Relaxed point defects in MgBeSn2As4 (I-4)

Each is one defect in a periodic cell, named by the atoms that it adds and removes. Nearby atoms may have rearranged, and its site needn't be the most stable one. Unless it was free, the lattice is the bulk crystal's, which may come from another functional.

One interstitial Li atom (As64Be16LiMg16Sn32, atomic moments summing to 0.6 μB), loosely relaxed in r2SCAN+rVV10:
129
Lattice="11.5736 11.5736 0 -11.5736 11.5736 0 0 11.5736 11.7293" pbc="T T T"
Mg 0.007 0.008 0.002
Mg -5.781 5.792 0.004
Sn -2.892 8.671 0.009
Sn 2.886 8.673 0.002
Mg -5.78 11.588 0.012
Mg 0.007 11.578 0.004
Mg 5.791 11.567 0.016
Sn 8.679 14.45 0.006
Sn -2.889 14.451 0.001
Sn 2.895 14.455 0.01
Sn 2.895 20.25 0.005
As -1.236 15.749 1.536
As -7.12 15.766 1.534
As -4.459 18.969 1.549
As -1.292 4.208 1.561
As -4.52 7.373 1.584
As 1.216 7.406 1.556
As -7.067 9.998 1.56
As -1.291 10.006 1.563
As 4.509 9.97 1.567
As 1.278 13.149 1.586
As -10.304 13.161 1.591
As -4.528 13.184 1.585
As 7.051 13.157 1.584
As 4.506 15.782 1.563
As 1.277 18.948 1.583
As -1.28 21.574 1.568
Sn 2.775 5.785 2.935
Be -5.792 8.699 2.933
Be -0.025 8.715 2.938
Sn -8.676 11.58 2.938
Sn -2.908 11.587 2.93
Sn 2.901 11.569 2.936
Sn 8.666 11.575 2.941
Be -5.808 14.492 2.93
Be 0.014 14.469 2.939
Be 5.782 14.484 2.934
Be 11.547 14.476 2.93
Li -5.792 17.365 2.931
Sn -2.783 17.375 2.926
Sn 2.895 17.364 2.934
Sn 8.672 17.365 2.935
Be -5.779 20.256 2.932
Be 0.015 20.279 2.929
As -1.31 7.398 4.293
As -4.473 9.958 4.296
As 1.315 9.957 4.296
As -7.09 13.196 4.296
As -1.303 13.183 4.29
As 4.489 13.18 4.294
As -10.302 15.707 4.326
As 1.326 15.741 4.297
As 7.107 15.74 4.296
As -4.454 15.762 4.313
As -7.11 18.964 4.322
As -1.259 19.001 4.321
As 4.484 18.972 4.292
As -4.472 21.512 4.299
As 1.322 21.533 4.296
As -1.305 24.75 4.294
Mg -2.889 8.691 5.861
Mg 2.879 8.706 5.884
Sn -5.782 11.57 5.863
Sn 0.004 11.568 5.867
Mg -8.675 14.468 5.868
Mg -2.866 14.462 5.875
Mg 2.907 14.468 5.861
Mg 8.69 14.471 5.861
Sn 11.555 17.35 5.874
Sn 0.027 17.353 5.877
Sn 5.791 17.352 5.861
Mg -2.881 20.265 5.869
Mg 2.902 20.26 5.861
Sn -5.784 23.129 5.863
Sn 0.006 23.138 5.868
Sn -5.782 17.355 5.959
As -1.616 10.262 7.447
As -4.177 12.897 7.426
As 1.613 12.893 7.426
As 4.171 16.048 7.445
As -1.617 16.06 7.445
As -9.963 18.667 7.423
As 1.625 18.683 7.437
As 7.398 18.681 7.422
As 4.166 21.844 7.442
As -4.17 24.457 7.419
As 1.613 24.464 7.431
As -7.421 16.03 7.48
As -4.153 18.697 7.461
As -7.401 21.837 7.454
As -1.614 21.837 7.453
As -1.629 27.619 7.457
Sn 0.009 8.687 8.789
Be -2.891 11.595 8.789
Be 2.887 11.587 8.794
Sn -0.009 14.467 8.79
Sn 5.792 14.467 8.785
Be -8.688 17.379 8.809
Be -2.888 17.371 8.812
Be 2.899 17.375 8.794
Be 8.672 17.378 8.791
Sn -5.789 20.269 8.821
Sn 0.003 20.259 8.805
Sn 5.783 20.26 8.785
Be -2.895 23.16 8.798
Be 2.894 23.165 8.798
Sn -0.002 26.042 8.801
Sn 5.789 26.032 8.822
As 1.577 16.087 10.142
As 7.365 21.879 10.14
As -7.349 24.419 10.148
As -4.19 27.641 10.146
As -1.562 30.204 10.146
As -1.572 12.851 10.159
As -4.198 16.075 10.163
As -7.361 18.641 10.166
As -1.573 18.644 10.162
As 4.208 18.649 10.153
As -9.988 21.866 10.156
As -4.198 21.874 10.168
As 1.59 21.872 10.155
As -1.572 24.42 10.159
As 4.214 24.414 10.174
As 1.589 27.645 10.157
Sn 2.854 14.427 11.686
Mg -0.011 17.359 11.726
Mg 5.796 17.365 11.678
Sn 8.726 20.284 11.682
Mg 0.023 28.946 11.727

One interstitial Na atom (As24Be6Mg6NaSn12, charge -1), relaxed in r2SCAN+rVV10:
49
Lattice="2.8934 -8.6802 -5.8646 2.8934 8.6802 -5.8646 8.6802 -2.8934 5.8646" pbc="T T T"
Be 5.805 -2.885 -8.831
Be 5.744 2.882 -8.698
As 4.481 -4.146 -7.494
As 7.11 -1.588 -7.487
As 4.442 1.583 -7.388
Mg 8.618 -2.868 -5.872
Sn 5.782 -0.061 -5.872
Mg 8.691 2.869 -5.867
Mg 2.954 -8.579 -5.793
Sn 5.729 -5.739 -5.847
As 4.082 -6.941 -4.25
As 7.395 -4.478 -4.275
As 13.096 -4.436 -4.252
As 4.139 -1.33 -4.278
As 9.95 -1.307 -4.31
As 7.384 1.29 -4.31
As 4.241 4.41 -4.265
As 9.878 -7.148 -4.224
Sn 5.831 -8.665 -3.11
Be 8.665 -0.014 -2.967
Be 8.629 -5.804 -2.876
Sn 5.76 -2.917 -2.923
Sn 11.49 -2.872 -2.87
Be 2.904 -0.003 -2.9
Sn 5.803 2.825 -2.874
Be 8.69 5.726 -2.816
As 4.208 -4.554 -1.559
As 7.345 -1.25 -1.622
As 9.952 1.256 -1.604
As 9.997 -10.361 -1.525
As 7.371 -7.101 -1.52
As 9.923 -4.51 -1.51
As 1.666 -1.246 -1.504
As 4.165 1.276 -1.508
As 7.321 4.484 -1.519
Na 11.576 2.896 -0.237
Sn 8.729 -8.702 0.01
Mg 11.579 -5.817 -0.018
Sn 3.053 -2.898 0.048
Sn 8.571 -2.859 0.013
Mg 5.769 -0.055 0.012
Mg 11.501 -0.104 0.034
Sn 8.561 2.821 0.032
As 10.493 -7.545 1.509
As 6.863 -4.068 1.516
As 4.693 -1.709 1.628
As 10.234 -1.632 1.623
Sn 8.723 -5.766 2.595
Sn 8.644 -0.032 2.98

One interstitial Na atom (As24Be6Mg6NaSn12, atomic moments summing to 0.5 μB), relaxed in r2SCAN+rVV10:
49
Lattice="2.8934 -8.6802 -5.8646 2.8934 8.6802 -5.8646 8.6802 -2.8934 5.8646" pbc="T T T"
Mg 5.807 -0.005 -11.692
Be 5.859 -2.837 -8.777
As 4.57 1.561 -7.523
As 4.542 -4.107 -7.367
As 7.132 -1.589 -7.426
Mg 3.018 2.765 -5.998
Sn 5.841 -5.745 -5.857
Sn 5.806 -0.009 -5.85
Mg 2.915 -2.878 -5.832
Mg 8.665 -2.857 -5.819
Sn 11.509 -0.013 -5.81
As 4.194 4.484 -4.361
As 4.206 -7.062 -4.316
As 9.983 -7.047 -4.264
As 7.44 -4.466 -4.252
As 13.151 -4.458 -4.305
As 4.175 -1.281 -4.27
As 7.41 1.324 -4.279
As 9.919 -1.294 -4.208
Be 2.927 -5.752 -2.979
Be 2.875 0.027 -2.962
Sn 5.727 2.861 -2.953
Sn 5.804 -8.636 -2.922
Be 8.709 -5.769 -2.921
Sn 5.809 -2.868 -2.929
Sn 11.557 -2.907 -2.913
Be 8.655 0.023 -2.873
Sn 11.548 2.905 -2.915
As 7.229 4.614 -1.688
As 7.394 -7.046 -1.558
As 4.213 -4.489 -1.586
As 1.563 -1.248 -1.597
As 4.173 1.267 -1.57
As 9.997 -4.507 -1.528
As 7.355 -1.26 -1.526
As 9.953 1.334 -1.506
As 9.761 -10.516 -1.4
Sn 8.512 3.066 -0.105
Mg 5.785 -5.777 -0.009
Sn 8.699 -2.864 0.025
Sn 2.91 -2.848 -0.048
Mg 5.808 0.082 0.015
As 4.496 -1.523 1.535
Na 10.087 1.362 1.505
As 10.268 -7.357 1.579
As 7.063 -4.197 1.565
As 10.275 -1.534 1.608
Be 5.719 -2.9 2.843
Sn 8.501 -0.141 3.229

One interstitial Na atom (As64Be16Mg16NaSn32, charge +1), loosely relaxed in r2SCAN+rVV10:
129
Lattice="11.5736 11.5736 0 -11.5736 11.5736 0 0 11.5736 11.7293" pbc="T T T"
Sn 2.882 8.667 0.005
Mg 0.002 11.574 0.003
Mg 5.755 11.592 0.025
Sn 2.913 14.417 0.003
Sn -2.9 14.47 0
Mg -5.782 17.368 0.014
Na -1.426 18.739 1.441
As -7.068 9.998 1.55
As 4.509 15.779 1.543
As -1.333 21.615 1.527
As -1.295 4.208 1.554
As -4.518 7.365 1.577
As 1.262 7.365 1.587
As -1.294 9.996 1.559
As 4.488 9.991 1.567
As -10.312 13.158 1.575
As -4.511 13.161 1.586
As 1.266 13.156 1.583
As 7.055 13.158 1.579
As -7.086 15.783 1.555
As -1.31 15.823 1.572
As -4.503 18.936 1.605
As 1.337 18.926 1.551
Be -0.015 2.909 2.926
Sn -2.902 5.79 2.926
Sn 2.877 5.782 2.93
Be -5.796 8.687 2.921
Be -0.014 8.695 2.931
Be 5.775 8.693 2.935
Sn -8.7 11.564 2.902
Sn -2.903 11.573 2.93
Sn 2.883 11.577 2.939
Be -5.849 14.44 2.915
Be -0.012 14.497 2.918
Be 5.779 14.483 2.927
Sn 2.914 17.339 2.937
Be 0.035 20.308 2.935
Sn 8.652 11.595 2.952
Sn -3.046 17.219 3.111
As -1.317 7.392 4.288
As -4.473 9.948 4.284
As 1.313 9.958 4.291
As -7.134 13.152 4.283
As -1.311 13.183 4.274
As 4.476 13.184 4.286
As -10.267 15.742 4.293
As 1.322 15.739 4.288
As 7.105 15.742 4.287
As -1.337 18.934 4.318
As -7.107 18.963 4.287
As 4.484 18.957 4.288
As -4.476 21.532 4.297
As 1.317 21.533 4.293
As -1.318 24.764 4.294
As -4.594 15.628 4.401
Mg 2.884 20.231 5.845
Sn 5.769 23.119 5.848
Mg -2.896 8.68 5.857
Mg 2.894 8.694 5.862
Sn -0.002 11.569 5.857
Sn 5.784 11.571 5.867
Mg -2.866 14.435 5.889
Mg 2.901 14.47 5.863
Mg 8.679 14.486 5.872
Sn 0.016 17.333 5.883
Sn 5.796 17.342 5.871
Sn -5.83 17.368 5.9
Sn 11.563 17.35 5.865
Mg -2.898 20.273 5.871
Sn -0.024 23.127 5.858
Mg 2.881 26.039 5.855
As -1.625 10.258 7.434
As -4.21 12.882 7.411
As 1.6 12.894 7.418
As -1.626 16.045 7.448
As 4.161 16.05 7.448
As -9.977 18.686 7.42
As -4.179 18.676 7.418
As 1.607 18.677 7.435
As 7.399 18.678 7.432
As -7.407 21.839 7.443
As 4.125 21.829 7.416
As 1.599 24.442 7.402
As -4.181 24.471 7.425
As -7.427 16.035 7.45
As -1.632 21.835 7.458
As -1.63 27.637 7.462
Sn 5.725 20.23 8.748
Sn -0.009 8.689 8.794
Be -2.893 11.611 8.756
Be 2.889 11.597 8.784
Sn -0.009 14.464 8.795
Sn 5.78 14.474 8.797
Be -8.673 17.393 8.767
Be -2.904 17.373 8.794
Be 2.884 17.369 8.803
Be 8.682 17.393 8.827
Sn -5.784 20.267 8.787
Sn -0.013 20.253 8.801
Be 2.871 23.15 8.788
Be -2.907 23.17 8.801
Sn -0.027 26.005 8.757
Sn 5.776 26.04 8.799
As 7.255 21.95 10.047
As -1.582 12.847 10.147
As -4.209 16.071 10.148
As -7.348 18.638 10.137
As -9.991 21.869 10.14
As 4.214 24.401 10.141
As 1.663 27.543 10.05
As 1.573 16.07 10.154
As -1.581 18.633 10.157
As 4.206 18.629 10.172
As -4.205 21.863 10.156
As 1.575 21.857 10.156
As -7.359 24.424 10.153
As -1.58 24.424 10.17
As -4.212 27.656 10.16
As -1.579 30.246 10.213
Sn 8.528 20.395 11.619
Mg 0.177 28.804 11.592
Mg 0.01 11.592 11.708
Sn 2.889 14.454 11.72
Mg -5.78 17.37 11.719
Mg -0.002 17.363 11.728
Sn -2.897 20.241 11.727
Sn -8.651 20.262 11.691
Mg -5.778 23.163 11.724
Sn 8.676 26.026 11.722

One interstitial P atom (As24Be6Mg6PSn12, charge -3), loosely relaxed in r2SCAN+rVV10:
49
Lattice="2.8934 -8.6802 -5.8646 2.8934 8.6802 -5.8646 8.6802 -2.8934 5.8646" pbc="T T T"
Be 5.866 -2.893 -8.763
Sn 8.691 0.004 -8.774
As 4.514 1.655 -7.485
As 7.137 -1.632 -7.372
As 4.681 -4.148 -7.342
Sn 5.937 -5.823 -5.853
Mg 8.752 -3.039 -5.886
Sn 5.758 0.031 -5.867
Mg 3.057 -2.913 -5.832
Sn 11.57 -0.15 -5.829
As 9.312 -6.456 -4.792
As 4.214 -7.103 -4.334
As 13.248 -4.498 -4.266
As 9.936 -1.394 -4.272
As 4.017 -1.122 -4.288
As 7.416 1.331 -4.325
As 4.2 4.44 -4.283
As 7.551 -4.588 -4.2
Sn 5.741 -2.863 -3.189
Be 2.944 -5.776 -2.974
Be 8.684 -0.011 -2.97
Sn 11.614 -2.914 -2.923
Sn 5.816 2.865 -2.873
Be 2.832 0.101 -2.839
Be 8.922 -6.023 -2.694
Sn 10.894 -7.874 -2.425
As 7.362 -1.361 -1.717
As 10.06 1.329 -1.714
As 9.998 -10.32 -1.616
As 4.23 -4.449 -1.632
As 1.552 -1.305 -1.589
As 7.497 4.483 -1.63
As 7.395 -7.137 -1.491
As 10.13 -4.566 -1.54
As 4.298 1.153 -1.522
Sn 8.763 -2.889 -0.125
Mg 11.548 0.032 -0.054
Mg 5.784 -5.741 -0.048
Sn 2.899 -2.91 -0.018
Mg 6.131 -0.105 0.112
Sn 8.746 2.75 0.071
P 8.654 0.114 1.172
As 10.375 -1.631 1.45
As 10.324 -7.401 1.508
As 7.109 -4.132 1.467
As 4.511 -1.548 1.53
Sn 8.702 -5.76 2.793
Be 5.779 -2.878 2.866
Mg 8.656 -2.888 5.832

One interstitial P atom (As24Be6Mg6PSn12, charge -1), loosely relaxed in r2SCAN+rVV10:
49
Lattice="2.8934 -8.6802 -5.8646 2.8934 8.6802 -5.8646 8.6802 -2.8934 5.8646" pbc="T T T"
Mg 5.842 -0.049 -11.621
Be 5.813 -2.922 -8.752
Sn 8.692 0.025 -8.754
Be 5.762 2.929 -8.728
As 4.57 -4.258 -7.359
As 7.051 -1.533 -7.386
As 4.345 1.764 -7.333
Mg 2.934 -2.929 -5.904
Mg 8.673 -2.833 -5.86
Sn 5.886 -5.86 -5.81
Sn 5.731 0.115 -5.844
As 9.64 -6.559 -4.63
As 7.472 -4.485 -4.279
As 4.248 -1.395 -4.315
As 9.99 -1.275 -4.274
As 7.408 1.383 -4.298
As 4.183 4.485 -4.275
As 4.186 -7.071 -4.226
As 13.194 -4.473 -4.199
Sn 5.86 -2.921 -2.989
Be 8.686 0.063 -2.958
Sn 11.596 -2.844 -2.881
Sn 5.788 2.921 -2.901
Be 8.711 -5.69 -2.821
Be 3.083 -0.228 -2.836
As 7.404 -1.294 -1.657
As 7.322 4.733 -1.73
As 4.249 -4.473 -1.562
As 4.281 1.212 -1.562
As 9.938 1.476 -1.62
As 9.991 -10.412 -1.453
As 7.423 -7.066 -1.539
As 10.033 -4.449 -1.511
As 1.613 -1.294 -1.523
Sn 8.643 3.2 -0.097
Sn 8.743 -8.672 0.034
Mg 5.85 -5.726 0.005
Sn 2.929 -2.894 0.035
Sn 8.787 -2.739 0.041
Mg 5.969 0.014 -0.004
Mg 11.249 0.158 0.147
P 8.349 0.382 1.058
As 7.127 -4.074 1.518
As 4.519 -1.449 1.525
As 10.327 -7.319 1.6
As 10.626 -1.803 1.694
Be 5.809 -2.773 2.823
Sn 8.689 -5.697 2.886
Sn 9.011 -0.389 3.215

One interstitial P atom (As24Be6Mg6PSn12, charge +1), loosely relaxed in r2SCAN+rVV10:
49
Lattice="2.8934 -8.6802 -5.8646 2.8934 8.6802 -5.8646 8.6802 -2.8934 5.8646" pbc="T T T"
Be 5.797 -2.97 -8.79
Sn 8.887 -0.186 -8.692
P 6.652 1.807 -8.443
As 4.533 1.394 -7.526
As 4.458 -4.21 -7.431
As 7.126 -1.71 -7.428
Mg 8.525 2.878 -6.013
Mg 3.018 2.958 -5.98
Sn 5.763 -5.84 -5.882
Mg 8.649 -3.035 -5.853
Sn 5.834 -0.129 -5.803
As 4.411 -7.738 -4.606
As 9.943 -1.36 -4.367
As 13.166 -4.587 -4.308
As 4.149 -1.331 -4.268
As 7.418 1.31 -4.32
As 4.211 4.501 -4.317
As 7.296 -4.526 -4.23
Sn 11.507 -3.002 -3.059
Be 8.688 -5.814 -2.964
Be 8.733 -0.001 -2.997
Be 2.902 0.065 -2.98
Sn 5.828 2.906 -2.969
Sn 5.796 -2.807 -2.899
Be 2.773 -5.103 -2.795
As 9.954 -10.233 -1.681
As 1.519 -1.181 -1.67
As 10.057 1.274 -1.66
As 7.376 -7.029 -1.561
As 9.961 -4.519 -1.596
As 7.425 -1.217 -1.609
As 4.233 1.307 -1.616
As 7.407 4.478 -1.579
As 4.141 -4.125 -1.388
Mg 11.303 5.616 -0.192
Mg 11.596 -5.743 -0.056
Sn 8.68 2.797 -0.055
Sn 8.663 -8.699 -0.036
Sn 8.68 -2.865 -0.039
Mg 5.801 0.008 -0.047
Sn 2.809 -2.588 0.119
As 10.224 -7.265 1.468
As 7.032 -4.232 1.453
As 10.357 -1.538 1.462
As 7.067 1.554 1.548
As 4.677 -1.617 1.599
Sn 8.654 -5.721 2.833
Be 5.845 -2.998 2.886
Sn 8.724 -0.001 2.86

One interstitial P atom (As24Be6Mg6PSn12, charge +3), relaxed in r2SCAN+rVV10:
49
Lattice="2.8934 -8.6802 -5.8646 2.8934 8.6802 -5.8646 8.6802 -2.8934 5.8646" pbc="T T T"
Be 5.89 -2.86 -8.817
Sn 8.696 -0.028 -8.767
As 4.506 -4.27 -7.513
As 7.084 -1.586 -7.406
As 4.522 1.721 -7.377
Mg 8.677 -2.898 -5.891
Mg 8.67 2.875 -5.884
Mg 2.904 -2.89 -5.812
Sn 5.77 0.02 -5.849
Sn 5.856 -5.902 -5.721
As 9.888 -1.222 -4.367
As 7.411 -4.437 -4.287
As 4.192 -1.321 -4.281
As 7.366 1.338 -4.294
As 4.178 4.503 -4.311
As 4.149 -7.138 -4.225
As 13.062 -4.441 -4.244
Be 8.601 -5.816 -2.966
Be 8.657 0.056 -2.975
Sn 5.754 2.906 -2.968
Be 2.92 -5.747 -2.926
Sn 5.786 -2.888 -2.909
Sn 11.543 -2.588 -2.919
Be 2.902 -0.063 -2.908
P 11.598 -5.784 -2.842
As 9.973 -4.409 -1.678
As 7.364 -7.064 -1.586
As 4.224 -4.495 -1.567
As 1.589 -1.309 -1.557
As 7.403 -1.264 -1.583
As 4.198 1.298 -1.578
As 10.031 1.252 -1.637
As 7.322 4.532 -1.64
As 9.912 -10.402 -1.503
Sn 8.677 2.898 -0.208
Sn 8.683 -8.644 -0.019
Sn 2.922 -2.893 -0.001
Mg 0.065 0.01 -0.022
Mg 5.76 -0.039 -0.031
Mg 11.552 0.046 0.024
Sn 8.599 -2.83 0.099
As 10.311 -7.382 1.558
As 7.059 -4.262 1.582
As 4.515 -1.569 1.581
As 10.376 -1.647 1.561
As 7.194 1.55 1.609
Sn 8.726 -5.792 2.915
Be 5.785 -2.912 2.883
Sn 8.7 -0.278 2.988

One interstitial P atom (As24Be6Mg6PSn12, charge -2, atomic moments summing to 0.5 μB), loosely relaxed in r2SCAN+rVV10:
49
Lattice="2.8934 -8.6802 -5.8646 2.8934 8.6802 -5.8646 8.6802 -2.8934 5.8646" pbc="T T T"
Mg 5.833 -0.024 -11.644
Be 5.844 -2.895 -8.771
Sn 8.7 0.04 -8.731
Be 5.768 2.934 -8.739
As 4.627 -4.185 -7.364
As 7.049 -1.551 -7.378
As 4.371 1.777 -7.335
Mg 2.943 -2.924 -5.916
Mg 8.688 -2.823 -5.853
Sn 5.878 -5.848 -5.825
Sn 5.738 0.111 -5.841
Sn 5.809 5.786 -5.829
As 9.66 -6.586 -4.617
As 7.486 -4.49 -4.288
As 4.229 -1.384 -4.317
As 9.981 -1.258 -4.261
As 7.407 1.381 -4.301
As 4.181 4.484 -4.279
As 4.181 -7.06 -4.233
As 13.217 -4.466 -4.21
Sn 5.861 -2.92 -3.012
Be 8.672 0.066 -2.959
Sn 11.607 -2.837 -2.876
Be 8.729 -5.676 -2.831
Be 3.054 -0.234 -2.843
Sn 5.783 2.917 -2.849
As 7.397 -1.289 -1.663
As 7.363 4.771 -1.706
As 4.243 -4.468 -1.569
As 4.23 1.171 -1.55
As 9.918 1.453 -1.613
As 9.917 -10.464 -1.453
As 7.457 -7.032 -1.542
As 10.028 -4.444 -1.51
As 1.598 -1.294 -1.536
Sn 8.648 3.194 -0.089
Sn 8.734 -8.685 0.024
Mg 5.84 -5.739 -0.006
Sn 8.773 -2.725 0.043
Mg 5.966 0.014 -0.004
Mg 11.257 0.156 0.146
P 8.352 0.33 1.123
As 7.107 -4.083 1.505
As 4.51 -1.446 1.51
As 10.331 -7.324 1.584
As 10.634 -1.817 1.652
Be 5.79 -2.776 2.795
Sn 8.666 -5.715 2.886
Sn 9.067 -0.431 3.301

One interstitial P atom (As24Be6Mg6PSn12, atomic moments summing to 0.5 μB), loosely relaxed in r2SCAN+rVV10:
49
Lattice="2.8934 -8.6802 -5.8646 2.8934 8.6802 -5.8646 8.6802 -2.8934 5.8646" pbc="T T T"
Mg 5.85 -0.042 -11.617
Be 5.79 -2.936 -8.776
Sn 8.681 0.019 -8.758
Be 5.785 2.931 -8.739
As 4.522 -4.256 -7.387
As 7.044 -1.562 -7.411
As 4.403 1.718 -7.363
Mg 2.943 -2.93 -5.869
Mg 8.668 -2.821 -5.86
Sn 5.863 -5.807 -5.802
Sn 5.758 0.08 -5.842
As 9.701 -6.539 -4.602
As 7.455 -4.442 -4.259
As 4.263 -1.387 -4.289
As 9.979 -1.276 -4.26
As 7.413 1.358 -4.278
As 4.188 4.498 -4.292
As 4.195 -7.062 -4.232
As 13.18 -4.473 -4.22
Sn 5.863 -2.894 -2.915
Sn 11.597 -2.845 -2.89
Be 3.075 -0.182 -2.86
Be 8.703 0.065 -2.924
Sn 5.791 2.932 -2.932
Be 8.652 -5.695 -2.817
As 7.307 4.747 -1.749
As 7.446 -1.278 -1.563
As 4.248 1.29 -1.578
As 9.973 1.446 -1.588
As 7.403 -7.076 -1.538
As 4.25 -4.476 -1.545
As 10.058 -4.496 -1.54
As 1.627 -1.266 -1.527
As 9.958 -10.429 -1.434
Sn 8.677 3.238 -0.177
Sn 8.725 -8.663 0.046
Mg 5.835 -5.752 0.017
Sn 2.937 -2.877 0.027
Sn 8.803 -2.856 0.03
Mg 5.866 0.056 -0.049
Mg 11.396 0.094 0.082
P 8.305 0.442 1.078
As 7.12 -4.117 1.538
As 4.524 -1.441 1.527
As 10.324 -7.327 1.61
As 10.577 -1.789 1.652
Be 5.815 -2.773 2.813
Sn 8.711 -5.705 2.914
Sn 8.976 -0.435 3.238

One interstitial P atom (As24Be6Mg6PSn12, charge +2, atomic moments summing to 0.6 μB), loosely relaxed in r2SCAN+rVV10:
49
Lattice="2.8934 -8.6802 -5.8646 2.8934 8.6802 -5.8646 8.6802 -2.8934 5.8646" pbc="T T T"
Be 5.789 -2.947 -8.785
Sn 8.917 -0.23 -8.771
P 6.729 1.798 -8.244
As 4.492 1.478 -7.524
As 4.458 -4.203 -7.442
As 7.111 -1.662 -7.449
Sn 5.805 -5.782 -5.896
Mg 8.659 -2.984 -5.889
Mg 2.927 -2.848 -5.93
Mg 2.948 2.974 -5.903
Sn 5.847 -0.082 -5.795
Sn 5.689 5.969 -5.773
As 4.391 -7.569 -4.518
As 9.934 -1.335 -4.37
As 13.175 -4.571 -4.311
As 7.364 -4.51 -4.263
As 4.15 -1.317 -4.283
As 7.427 1.334 -4.3
As 4.201 4.479 -4.272
Sn 11.5 -2.987 -3.09
Be 8.711 -5.815 -2.973
Sn 5.836 -2.815 -2.973
Be 8.722 -0.002 -2.987
Be 2.912 0.053 -2.969
Sn 5.83 2.899 -2.93
Be 2.558 -5.209 -2.765
As 9.964 -10.256 -1.668
As 7.361 -7.052 -1.619
As 9.982 -4.511 -1.603
As 1.554 -1.212 -1.644
As 7.413 -1.238 -1.606
As 4.223 1.296 -1.598
As 10.042 1.274 -1.641
As 7.41 4.49 -1.579
As 4.136 -4.243 -1.541
Sn 8.638 -8.699 -0.067
Mg 5.679 -5.808 -0.13
Mg 5.812 0.013 -0.055
Mg 11.36 5.658 -0.142
Sn 8.69 -2.878 -0.046
Sn 8.675 2.816 -0.047
As 10.197 -7.264 1.433
As 7.045 -4.233 1.449
As 4.691 -1.683 1.516
As 10.34 -1.568 1.492
As 7.078 1.547 1.549
Sn 8.638 -5.726 2.853
Be 5.85 -3.003 2.886
Sn 8.716 -0.009 2.874

One interstitial B atom (As24BBe6Mg6Sn12, charge +3), relaxed in r2SCAN+rVV10:
49
Lattice="2.8934 -8.6802 -5.8646 2.8934 8.6802 -5.8646 8.6802 -2.8934 5.8646" pbc="T T T"
Mg 5.754 -0.151 -11.594
Be 5.961 -2.872 -8.846
As 4.424 -4.251 -7.718
As 7.104 -1.584 -7.412
As 4.512 1.733 -7.378
Mg 8.694 -2.91 -5.901
Sn 5.78 0.028 -5.865
Mg 8.652 2.893 -5.852
Sn 5.661 -5.803 -5.797
Mg 2.901 2.961 -5.808
As 7.323 -4.441 -4.371
As 9.885 -1.183 -4.405
As 4.19 -1.333 -4.315
As 7.357 1.334 -4.271
As 4.27 4.539 -4.343
As 4.093 -7.157 -4.227
As 10.284 -7.004 -3.986
As 12.836 -4.644 -3.982
Be 8.492 -5.805 -3.043
Be 8.653 0.039 -2.959
Sn 5.805 -8.679 -2.918
Be 2.904 -5.724 -2.944
Sn 5.805 -2.868 -2.917
Sn 11.524 -2.54 -2.948
Be 2.925 -0.073 -2.897
Sn 5.748 2.908 -2.948
B 11.551 -5.816 -2.721
As 10.003 -4.444 -1.89
As 7.34 -7.021 -1.588
As 4.242 -4.482 -1.587
As 10.048 1.229 -1.623
As 7.349 4.501 -1.627
As 1.569 -1.278 -1.515
As 7.441 -1.298 -1.539
As 4.144 1.356 -1.546
As 9.928 -10.443 -1.438
Sn 8.685 2.855 -0.175
Sn 8.69 -8.606 -0.053
Mg 11.58 -5.75 -0.065
Sn 8.696 -2.976 0.036
Sn 3.005 -2.841 -0.023
Mg 5.816 0.082 0.001
As 10.331 -7.335 1.513
As 10.414 -1.714 1.509
As 7.088 -4.261 1.597
As 4.582 -1.504 1.593
Sn 8.742 -5.793 2.934
Be 5.806 -2.904 2.899
Sn 8.722 -0.396 2.957

One interstitial B atom (As24BBe6Mg6Sn12, charge +1), loosely relaxed in r2SCAN+rVV10:
49
Lattice="2.8934 -8.6802 -5.8646 2.8934 8.6802 -5.8646 8.6802 -2.8934 5.8646" pbc="T T T"
Mg 5.743 -0.104 -11.634
Be 5.899 -2.866 -8.804
Sn 8.683 0.003 -8.785
As 4.376 -4.105 -7.598
As 7.101 -1.579 -7.406
As 4.521 1.734 -7.376
Sn 5.733 -5.792 -5.88
Mg 2.899 -2.895 -5.852
Mg 8.693 -2.909 -5.883
Sn 5.76 0.019 -5.854
Mg 8.674 2.89 -5.871
As 4.147 -7.129 -4.282
As 7.366 -4.46 -4.33
As 4.169 -1.324 -4.28
As 9.909 -1.251 -4.334
As 7.372 1.329 -4.297
As 4.194 4.507 -4.307
As 10.149 -7.042 -4.153
As 12.989 -4.55 -4.133
Be 8.568 -5.81 -2.994
Be 8.651 0.034 -2.963
Sn 5.746 2.879 -2.952
Be 2.929 -5.762 -2.942
B 11.58 -5.806 -2.904
Sn 5.817 -2.856 -2.919
Sn 11.558 -2.666 -2.886
Be 2.917 -0.032 -2.894
As 10.084 -4.583 -1.758
As 7.336 4.521 -1.657
As 7.361 -7.064 -1.579
As 4.238 -4.486 -1.587
As 10.01 1.271 -1.623
As 9.924 -10.438 -1.486
As 1.568 -1.279 -1.532
As 7.404 -1.244 -1.537
As 4.227 1.272 -1.521
Sn 8.662 2.907 -0.156
Sn 8.686 -8.668 -0.019
Sn 2.936 -2.883 -0.014
Sn 8.723 -2.927 -0.032
Mg 11.544 0.05 0.034
Mg 5.866 0.061 0.079
As 7.098 -4.223 1.548
As 10.306 -7.373 1.566
As 10.366 -1.647 1.565
As 4.522 -1.543 1.571
Sn 8.713 -5.778 2.918
Be 5.792 -2.904 2.868
Sn 8.693 -0.245 3.003
